Relaxed structures from a DFT study of the coincidence interface of Cu(111) with N-terminated TiN(111)

They can include metastable forms and reference structures, such as a clean host or a free molecule. Learned potentials proposed many of the starting structures, and made any amorphous part.

A slab (Cu84N36Ti27), relaxed in r2SCAN with the first 30 atoms held:
147
Lattice="7.5849 4.3791 0 -7.5849 4.3791 0 0 0 34.0046" pbc="T T F"
Ti -0.853 1.461 14.442
Ti -3.372 2.926 14.442
Ti 1.684 2.926 14.442
Ti -5.91 4.391 14.442
Ti -0.853 4.391 14.442
Ti 4.203 4.391 14.442
Ti -3.382 5.84 14.442
Ti 1.675 5.84 14.442
Ti -0.844 7.305 14.442
N -5.064 2.926 15.385
N -0.008 2.926 15.385
N 5.049 2.926 15.385
N -0.008 0.007 15.518
N -2.536 1.466 15.528
N 2.521 1.466 15.528
N -2.536 4.386 15.518
N 2.521 4.386 15.518
N -0.008 5.846 15.528
Cu -1.258 0.757 17.132
Cu -2.56 2.928 17.132
Cu 2.497 2.928 17.132
Cu -6.318 5.094 17.132
Cu -3.786 5.136 17.132
Cu -1.261 5.094 17.132
Cu 1.27 5.136 17.132
Cu 3.795 5.094 17.132
Cu -0.032 7.307 17.132
Cu -5.064 2.926 17.28
Cu -0.008 2.926 17.28
Cu 5.049 2.926 17.28
Cu -5.064 2.926 6.422
Cu -0.008 2.926 6.422
Cu 5.049 2.926 6.422
Cu 1.253 0.743 6.71
Cu -2.528 2.926 6.71
Cu 2.529 2.926 6.71
Cu -3.804 5.109 6.71
Cu -1.276 5.122 6.71
Cu 1.253 5.109 6.71
Cu 3.781 5.122 6.71
Cu 6.309 5.109 6.71
Cu 0 7.305 6.71
N -0.008 0.007 8.249
N -2.536 1.466 8.249
N 2.521 1.466 8.249
N -2.536 4.386 8.249
N 2.521 4.386 8.249
N -0.008 5.846 8.249
N -5.064 2.926 8.355
N -0.008 2.926 8.355
N 5.049 2.926 8.355
Ti 0.833 1.471 9.342
Ti -1.688 2.926 9.342
Ti 3.368 2.926 9.342
Ti -4.224 4.382 9.342
Ti 0.833 4.382 9.342
Ti 5.889 4.382 9.342
Ti -1.695 5.85 9.342
Ti 3.361 5.85 9.342
Ti 0.84 7.305 9.342
N -0.851 1.465 10.659
N -3.377 2.926 10.659
N 1.68 2.926 10.659
N -5.908 4.388 10.659
N -0.851 4.388 10.659
N 4.205 4.388 10.659
N -3.38 5.844 10.659
N 1.677 5.844 10.659
N -0.848 7.305 10.659
Ti -0.008 0.007 11.879
Ti -2.536 1.466 11.879
Ti 2.521 1.466 11.879
Ti -5.064 2.926 11.884
Ti -0.008 2.926 11.884
Ti 5.049 2.926 11.884
Ti -2.536 4.386 11.879
Ti 2.521 4.386 11.879
Ti -0.008 5.846 11.879
N 0.836 1.465 13.115
N -1.695 2.926 13.115
N 3.362 2.926 13.115
N -4.221 4.388 13.115
N 0.836 4.388 13.115
N 5.893 4.388 13.115
N -1.692 5.844 13.115
N 3.365 5.844 13.115
N 0.833 7.305 13.115
Cu -0.008 0.007 19.186
Cu -1.284 2.196 19.23
Cu 1.263 2.186 19.23
Cu 3.773 2.196 19.23
Cu -5.059 4.396 19.23
Cu -2.536 4.386 19.186
Cu -0.002 4.396 19.23
Cu 2.521 4.386 19.186
Cu 5.055 4.396 19.23
Cu -1.265 6.565 19.23
Cu 1.245 6.575 19.23
Cu 3.791 6.565 19.23
Cu -2.536 1.466 21.301
Cu -0.008 1.462 21.286
Cu 2.521 1.466 21.301
Cu -6.332 3.659 21.286
Cu -3.796 3.658 21.286
Cu -1.275 3.659 21.286
Cu 1.261 3.658 21.286
Cu 3.781 3.659 21.286
Cu 6.318 3.658 21.286
Cu -2.536 5.841 21.286
Cu -0.008 5.846 21.301
Cu 2.52 5.841 21.286
Cu -5.064 2.926 23.344
Cu -0.008 2.926 23.344
Cu 5.049 2.926 23.344
Cu -1.271 0.736 23.353
Cu 1.256 0.736 23.353
Cu -2.536 2.927 23.353
Cu 2.521 2.927 23.353
Cu -3.799 5.115 23.353
Cu -1.272 5.115 23.353
Cu 1.257 5.115 23.353
Cu 3.784 5.115 23.353
Cu -0.008 7.306 23.353
Cu -0.008 0.007 25.411
Cu -3.8 2.197 25.409
Cu -1.271 2.197 25.409
Cu 1.256 2.197 25.409
Cu 3.786 2.197 25.409
Cu -5.064 4.385 25.409
Cu -2.536 4.386 25.411
Cu -0.008 4.385 25.409
Cu 2.521 4.386 25.411
Cu 5.049 4.385 25.409
Cu -1.272 6.576 25.409
Cu 1.257 6.576 25.409
Cu -2.536 1.466 27.448
Cu 2.521 1.466 27.448
Cu -0.008 5.846 27.448
Cu -0.007 1.467 27.45
Cu -6.328 3.656 27.45
Cu -3.801 3.656 27.45
Cu -1.271 3.656 27.45
Cu 1.256 3.656 27.45
Cu 3.785 3.656 27.45
Cu 6.313 3.656 27.45
Cu -2.536 5.846 27.45
Cu 2.521 5.846 27.45
